Relaxed point defects in SrPo (Fm-3m)

Each is one defect in a periodic cell, named by the atoms that it adds and removes. Nearby atoms may have rearranged, and its site needn't be the most stable one. Unless it was free, the lattice is the bulk crystal's, which may come from another functional.

One Po vacancy (Po31Sr32), relaxed in r2SCAN:
63
Lattice="0 13.7145 0 -13.7145 0 0 -13.7145 13.7145 13.7145" pbc="T T T"
Po -10.286 0.008 0.008
Sr -6.857 0 0
Po -3.429 0 0
Sr 0 0 0
Po -13.706 3.429 0.008
Po -6.866 3.429 0.008
Sr -3.429 3.429 0.007
Po -10.286 6.849 0.008
Sr -6.857 6.857 0
Po -3.429 6.857 0
Sr 0 6.857 0
Sr -10.286 10.286 0.007
Po -6.857 10.286 0
Sr -3.429 10.286 -0.001
Po 0 10.286 0
Sr -10.286 3.429 0.057
Sr -13.657 3.429 3.429
Sr -6.915 3.429 3.429
Po -3.429 3.429 3.429
Po -13.706 6.849 3.429
Sr -10.286 6.8 3.429
Po -6.866 6.849 3.429
Sr -3.429 6.851 3.429
Sr -13.708 10.286 3.429
Po -10.286 10.286 3.429
Sr -6.864 10.286 3.429
Po -3.429 10.286 3.429
Po -13.706 13.723 3.429
Po -6.866 13.723 3.429
Sr -3.429 13.721 3.429
Sr -10.286 13.772 3.429
Po -10.286 6.849 6.849
Po -10.286 13.723 6.849
Po -13.706 17.143 6.849
Sr -10.286 17.143 6.8
Po -6.866 17.143 6.849
Po -17.143 6.857 6.857
Sr -13.715 6.857 6.857
Sr -6.857 6.857 6.857
Sr -17.143 10.286 6.858
Po -13.714 10.286 6.857
Sr -10.286 10.286 6.851
Po -6.857 10.286 6.857
Po -17.143 13.715 6.857
Sr -13.715 13.714 6.857
Sr -6.857 13.714 6.857
Sr -17.143 17.143 6.851
Sr -20.571 10.286 10.286
Po -17.143 10.286 10.286
Sr -13.716 10.286 10.286
Po -10.286 10.286 10.286
Po -20.572 13.715 10.286
Sr -17.143 13.713 10.286
Po -13.714 13.715 10.286
Sr -10.286 13.721 10.286
Sr -20.578 17.143 10.286
Po -17.143 17.143 10.286
Sr -13.708 17.143 10.286
Po -10.286 17.143 10.286
Po -20.572 20.572 10.286
Sr -17.143 20.573 10.286
Po -13.714 20.572 10.286
Sr -10.286 20.565 10.286
